Relaxed structures from a DFT study of CoSi2 (Fm-3m); fluorite-type structure, under a constant hydrostatic pressure of 4 GPa, in tension along [111]

They can include metastable forms, forms that only their symmetry keeps from distorting, and reference structures, such as a clean host or a free molecule. Many lattices were held, and may come from another functional.

The crystal (CoSi2), relaxed in r2SCAN with its tensile strain held at 1% and its other strains free, under a hydrostatic pressure of 4 GPa:
{"group": "R-3m", "cell": {"a": 3.722, "c": 9.235}, "sites": [["Co", "3a", 0, 0, 0], ["Si", "6c", 0, 0, 0.2487]]}

The crystal (CoSi2), relaxed in r2SCAN with its tensile strain held at 2.5% and its other strains free, under a hydrostatic pressure of 4 GPa:
{"group": "R-3m", "cell": {"a": 3.706, "c": 9.372}, "sites": [["Co", "3a", 0, 0, 0], ["Si", "6c", 0, 0, 0.2468]]}

The crystal (CoSi2), relaxed in r2SCAN with its tensile strain held at 5% and its other strains free, under a hydrostatic pressure of 4 GPa:
{"group": "R-3m", "cell": {"a": 3.678, "c": 9.6}, "sites": [["Co", "3a", 0, 0, 0], ["Si", "6c", 0, 0, 0.2436]]}

The crystal (CoSi2), relaxed in r2SCAN with its tensile strain held at 7.5% and its other strains free, under a hydrostatic pressure of 4 GPa:
{"group": "R-3m", "cell": {"a": 3.648, "c": 9.829}, "sites": [["Co", "3a", 0, 0, 0], ["Si", "6c", 0, 0, 0.2399]]}

The crystal (CoSi2), relaxed in r2SCAN with its tensile strain held at 10% and its other strains free, under a hydrostatic pressure of 4 GPa:
{"group": "R-3m", "cell": {"a": 3.617, "c": 10.058}, "sites": [["Co", "3a", 0, 0, 0], ["Si", "6c", 0, 0, 0.2363]]}

The crystal (CoSi2), relaxed in r2SCAN with its tensile strain held at 12.5% and its other strains free, under a hydrostatic pressure of 4 GPa:
{"group": "R-3m", "cell": {"a": 3.596, "c": 10.286}, "sites": [["Co", "3a", 0, 0, 0], ["Si", "6c", 0, 0, 0.2344]]}

The crystal (CoSi2), relaxed in r2SCAN with its tensile strain held at 8.75% and its other strains free, under a hydrostatic pressure of 4 GPa:
{"group": "R-3m", "cell": {"a": 3.633, "c": 9.943}, "sites": [["Co", "3a", 0, 0, 0], ["Si", "6c", 0, 0, 0.2381]]}

The crystal (CoSi2), relaxed in r2SCAN with its tensile strain held at 9.38% and its other strains free, under a hydrostatic pressure of 4 GPa:
{"group": "R-3m", "cell": {"a": 3.625, "c": 10.001}, "sites": [["Co", "3a", 0, 0, 0], ["Si", "6c", 0, 0, 0.2371]]}

The crystal (CoSi2), relaxed in r2SCAN with its tensile strain held at 15% and its other strains free, under a hydrostatic pressure of 4 GPa:
{"group": "R-3m", "cell": {"a": 3.581, "c": 10.515}, "sites": [["Co", "3a", 0, 0, 0], ["Si", "6c", 0, 0, 0.2332]]}

The crystal (CoSi2), relaxed in r2SCAN with its tensile strain held at 17.5% and its other strains free, under a hydrostatic pressure of 4 GPa:
{"group": "R-3m", "cell": {"a": 3.565, "c": 10.743}, "sites": [["Co", "3a", 0, 0, 0], ["Si", "6c", 0, 0, 0.232]]}

The crystal (CoSi2), relaxed in r2SCAN with its tensile strain held at 20% and its other strains free, under a hydrostatic pressure of 4 GPa:
{"group": "R-3m", "cell": {"a": 3.551, "c": 10.972}, "sites": [["Co", "3a", 0, 0, 0], ["Si", "6c", 0, 0, 0.2315]]}

The crystal (CoSi2), relaxed in r2SCAN with its tensile strain held at 22.5% and its other strains free, under a hydrostatic pressure of 4 GPa:
{"group": "R-3m", "cell": {"a": 3.536, "c": 11.2}, "sites": [["Co", "3a", 0, 0, 0], ["Si", "6c", 0, 0, 0.231]]}

The crystal (CoSi2), relaxed in r2SCAN with its tensile strain held at 25% and its other strains free, under a hydrostatic pressure of 4 GPa:
{"group": "R-3m", "cell": {"a": 3.521, "c": 11.429}, "sites": [["Co", "3a", 0, 0, 0], ["Si", "6c", 0, 0, 0.2305]]}

The crystal (CoSi2), relaxed in r2SCAN with its tensile strain held at 27.5% and its other strains free, under a hydrostatic pressure of 4 GPa:
{"group": "R-3m", "cell": {"a": 3.505, "c": 11.658}, "sites": [["Co", "3a", 0, 0, 0], ["Si", "6c", 0, 0, 0.2299]]}

The crystal (CoSi2), relaxed in r2SCAN with its tensile strain held at 30% and its other strains free, under a hydrostatic pressure of 4 GPa:
{"group": "R-3m", "cell": {"a": 3.49, "c": 11.886}, "sites": [["Co", "3a", 0, 0, 0], ["Si", "6c", 0, 0, 0.2292]]}

The crystal (CoSi2), relaxed in r2SCAN with its tensile strain held at 35% and its other strains free, under a hydrostatic pressure of 4 GPa:
{"group": "R-3m", "cell": {"a": 3.449, "c": 12.343}, "sites": [["Co", "3a", 0, 0, 0], ["Si", "6c", 0, 0, 0.2277]]}

The crystal (CoSi2), relaxed in r2SCAN with its tensile strain held at 37.5% and its other strains free, under a hydrostatic pressure of 4 GPa:
{"group": "R-3m", "cell": {"a": 3.415, "c": 12.572}, "sites": [["Co", "3a", 0, 0, 0], ["Si", "6c", 0, 0, 0.2276]]}

The crystal (CoSi2), relaxed in r2SCAN with its tensile strain held at 32.5% and its other strains free, under a hydrostatic pressure of 4 GPa:
{"group": "R-3m", "cell": {"a": 3.471, "c": 12.115}, "sites": [["Co", "3a", 0, 0, 0], ["Si", "6c", 0, 0, 0.2284]]}

The crystal (CoSi2), relaxed in PBEsol with its tensile strain held at 1% and its other strains free, under a hydrostatic pressure of 4 GPa:
{"group": "R-3m", "cell": {"a": 3.722, "c": 9.237}, "sites": [["Co", "3a", 0, 0, 0], ["Si", "6c", 0, 0, 0.2487]]}

The crystal (CoSi2), relaxed in PBEsol with its tensile strain held at 2.5% and its other strains free, under a hydrostatic pressure of 4 GPa:
{"group": "R-3m", "cell": {"a": 3.706, "c": 9.374}, "sites": [["Co", "3a", 0, 0, 0], ["Si", "6c", 0, 0, 0.2469]]}

The crystal (CoSi2), relaxed in PBEsol with its tensile strain held at 5% and its other strains free, under a hydrostatic pressure of 4 GPa:
{"group": "R-3m", "cell": {"a": 3.678, "c": 9.603}, "sites": [["Co", "3a", 0, 0, 0], ["Si", "6c", 0, 0, 0.2438]]}

The crystal (CoSi2), relaxed in PBEsol with its tensile strain held at 7.5% and its other strains free, under a hydrostatic pressure of 4 GPa:
{"group": "R-3m", "cell": {"a": 3.647, "c": 9.831}, "sites": [["Co", "3a", 0, 0, 0], ["Si", "6c", 0, 0, 0.2404]]}

The crystal (CoSi2), relaxed in PBEsol with its tensile strain held at 10% and its other strains free, under a hydrostatic pressure of 4 GPa:
{"group": "R-3m", "cell": {"a": 3.616, "c": 10.06}, "sites": [["Co", "3a", 0, 0, 0], ["Si", "6c", 0, 0, 0.2373]]}

The crystal (CoSi2), relaxed in PBEsol with its tensile strain held at 12.5% and its other strains free, under a hydrostatic pressure of 4 GPa:
{"group": "R-3m", "cell": {"a": 3.593, "c": 10.289}, "sites": [["Co", "3a", 0, 0, 0], ["Si", "6c", 0, 0, 0.2357]]}

The crystal (CoSi2), relaxed in PBEsol with its tensile strain held at 8.75% and its other strains free, under a hydrostatic pressure of 4 GPa:
{"group": "R-3m", "cell": {"a": 3.631, "c": 9.946}, "sites": [["Co", "3a", 0, 0, 0], ["Si", "6c", 0, 0, 0.2388]]}

The crystal (CoSi2), relaxed in PBEsol with its tensile strain held at 15% and its other strains free, under a hydrostatic pressure of 4 GPa:
{"group": "R-3m", "cell": {"a": 3.575, "c": 10.517}, "sites": [["Co", "3a", 0, 0, 0], ["Si", "6c", 0, 0, 0.2348]]}

The crystal (CoSi2), relaxed in PBEsol with its tensile strain held at 17.5% and its other strains free, under a hydrostatic pressure of 4 GPa:
{"group": "R-3m", "cell": {"a": 3.558, "c": 10.746}, "sites": [["Co", "3a", 0, 0, 0], ["Si", "6c", 0, 0, 0.2342]]}

The crystal (CoSi2), relaxed in PBEsol with its tensile strain held at 20% and its other strains free, under a hydrostatic pressure of 4 GPa:
{"group": "R-3m", "cell": {"a": 3.543, "c": 10.974}, "sites": [["Co", "3a", 0, 0, 0], ["Si", "6c", 0, 0, 0.234]]}

The crystal (CoSi2), relaxed in PBEsol with its tensile strain held at 22.5% and its other strains free, under a hydrostatic pressure of 4 GPa:
{"group": "R-3m", "cell": {"a": 3.527, "c": 11.203}, "sites": [["Co", "3a", 0, 0, 0], ["Si", "6c", 0, 0, 0.2337]]}

The crystal (CoSi2), relaxed in PBEsol with its tensile strain held at 25% and its other strains free, under a hydrostatic pressure of 4 GPa:
{"group": "R-3m", "cell": {"a": 3.51, "c": 11.432}, "sites": [["Co", "3a", 0, 0, 0], ["Si", "6c", 0, 0, 0.2335]]}

The crystal (CoSi2), relaxed in PBEsol with its tensile strain held at 27.5% and its other strains free, under a hydrostatic pressure of 4 GPa:
{"group": "R-3m", "cell": {"a": 3.494, "c": 11.66}, "sites": [["Co", "3a", 0, 0, 0], ["Si", "6c", 0, 0, 0.2334]]}

The crystal (CoSi2), relaxed in PBEsol with its tensile strain held at 32.5% and its other strains free, under a hydrostatic pressure of 4 GPa:
{"group": "R-3m", "cell": {"a": 3.454, "c": 12.118}, "sites": [["Co", "3a", 0, 0, 0], ["Si", "6c", 0, 0, 0.2331]]}

The crystal (CoSi2), relaxed in PBEsol with its tensile strain held at 35% and its other strains free, under a hydrostatic pressure of 4 GPa:
{"group": "R-3m", "cell": {"a": 3.427, "c": 12.346}, "sites": [["Co", "3a", 0, 0, 0], ["Si", "6c", 0, 0, 0.2328]]}

The crystal (CoSi2), relaxed in PBEsol with its tensile strain held at 30% and its other strains free, under a hydrostatic pressure of 4 GPa:
{"group": "R-3m", "cell": {"a": 3.476, "c": 11.889}, "sites": [["Co", "3a", 0, 0, 0], ["Si", "6c", 0, 0, 0.2332]]}

The crystal (CoSi2), relaxed in RPBE with its tensile strain held at 1% and its other strains free, under a hydrostatic pressure of 4 GPa:
{"group": "R-3m", "cell": {"a": 3.769, "c": 9.353}, "sites": [["Co", "3a", 0, 0, 0], ["Si", "6c", 0, 0, 0.2487]]}

The crystal (CoSi2), relaxed in RPBE with its tensile strain held at 2.5% and its other strains free, under a hydrostatic pressure of 4 GPa:
{"group": "R-3m", "cell": {"a": 3.752, "c": 9.492}, "sites": [["Co", "3a", 0, 0, 0], ["Si", "6c", 0, 0, 0.2466]]}

The crystal (CoSi2), relaxed in RPBE with its tensile strain held at 5% and its other strains free, under a hydrostatic pressure of 4 GPa:
{"group": "R-3m", "cell": {"a": 3.723, "c": 9.723}, "sites": [["Co", "3a", 0, 0, 0], ["Si", "6c", 0, 0, 0.2432]]}

The crystal (CoSi2), relaxed in RPBE with its tensile strain held at 7.5% and its other strains free, under a hydrostatic pressure of 4 GPa:
{"group": "R-3m", "cell": {"a": 3.691, "c": 9.955}, "sites": [["Co", "3a", 0, 0, 0], ["Si", "6c", 0, 0, 0.2394]]}

The crystal (CoSi2), relaxed in RPBE with its tensile strain held at 10% and its other strains free, under a hydrostatic pressure of 4 GPa:
{"group": "R-3m", "cell": {"a": 3.66, "c": 10.186}, "sites": [["Co", "3a", 0, 0, 0], ["Si", "6c", 0, 0, 0.236]]}

The crystal (CoSi2), relaxed in RPBE with its tensile strain held at 12.5% and its other strains free, under a hydrostatic pressure of 4 GPa:
{"group": "R-3m", "cell": {"a": 3.64, "c": 10.418}, "sites": [["Co", "3a", 0, 0, 0], ["Si", "6c", 0, 0, 0.2344]]}

The crystal (CoSi2), relaxed in RPBE with its tensile strain held at 8.75% and its other strains free, under a hydrostatic pressure of 4 GPa:
{"group": "R-3m", "cell": {"a": 3.676, "c": 10.07}, "sites": [["Co", "3a", 0, 0, 0], ["Si", "6c", 0, 0, 0.2376]]}

The crystal (CoSi2), relaxed in RPBE with its tensile strain held at 15% and its other strains free, under a hydrostatic pressure of 4 GPa:
{"group": "R-3m", "cell": {"a": 3.623, "c": 10.649}, "sites": [["Co", "3a", 0, 0, 0], ["Si", "6c", 0, 0, 0.2332]]}

The crystal (CoSi2), relaxed in RPBE with its tensile strain held at 17.5% and its other strains free, under a hydrostatic pressure of 4 GPa:
{"group": "R-3m", "cell": {"a": 3.608, "c": 10.881}, "sites": [["Co", "3a", 0, 0, 0], ["Si", "6c", 0, 0, 0.2326]]}

The crystal (CoSi2), relaxed in RPBE with its tensile strain held at 20% and its other strains free, under a hydrostatic pressure of 4 GPa:
{"group": "R-3m", "cell": {"a": 3.593, "c": 11.112}, "sites": [["Co", "3a", 0, 0, 0], ["Si", "6c", 0, 0, 0.2319]]}

The crystal (CoSi2), relaxed in RPBE with its tensile strain held at 22.5% and its other strains free, under a hydrostatic pressure of 4 GPa:
{"group": "R-3m", "cell": {"a": 3.576, "c": 11.344}, "sites": [["Co", "3a", 0, 0, 0], ["Si", "6c", 0, 0, 0.2313]]}

The crystal (CoSi2), relaxed in RPBE with its tensile strain held at 25% and its other strains free, under a hydrostatic pressure of 4 GPa:
{"group": "R-3m", "cell": {"a": 3.559, "c": 11.575}, "sites": [["Co", "3a", 0, 0, 0], ["Si", "6c", 0, 0, 0.2308]]}

The crystal (CoSi2), relaxed in RPBE with its tensile strain held at 27.5% and its other strains free, under a hydrostatic pressure of 4 GPa:
{"group": "R-3m", "cell": {"a": 3.543, "c": 11.807}, "sites": [["Co", "3a", 0, 0, 0], ["Si", "6c", 0, 0, 0.2304]]}

The crystal (CoSi2), relaxed in RPBE with its tensile strain held at 32.5% and its other strains free, under a hydrostatic pressure of 4 GPa:
{"group": "R-3m", "cell": {"a": 3.503, "c": 12.27}, "sites": [["Co", "3a", 0, 0, 0], ["Si", "6c", 0, 0, 0.2294]]}

The crystal (CoSi2), relaxed in RPBE with its tensile strain held at 35% and its other strains free, under a hydrostatic pressure of 4 GPa:
{"group": "R-3m", "cell": {"a": 3.474, "c": 12.501}, "sites": [["Co", "3a", 0, 0, 0], ["Si", "6c", 0, 0, 0.2288]]}

The crystal (CoSi2), relaxed in RPBE with its tensile strain held at 30% and its other strains free, under a hydrostatic pressure of 4 GPa:
{"group": "R-3m", "cell": {"a": 3.524, "c": 12.038}, "sites": [["Co", "3a", 0, 0, 0], ["Si", "6c", 0, 0, 0.2298]]}

The crystal (CoSi2), relaxed in RPBE with its tensile strain held at 9.38% and its other strains free, under a hydrostatic pressure of 4 GPa:
{"group": "R-3m", "cell": {"a": 3.667, "c": 10.129}, "sites": [["Co", "3a", 0, 0, 0], ["Si", "6c", 0, 0, 0.2368]]}
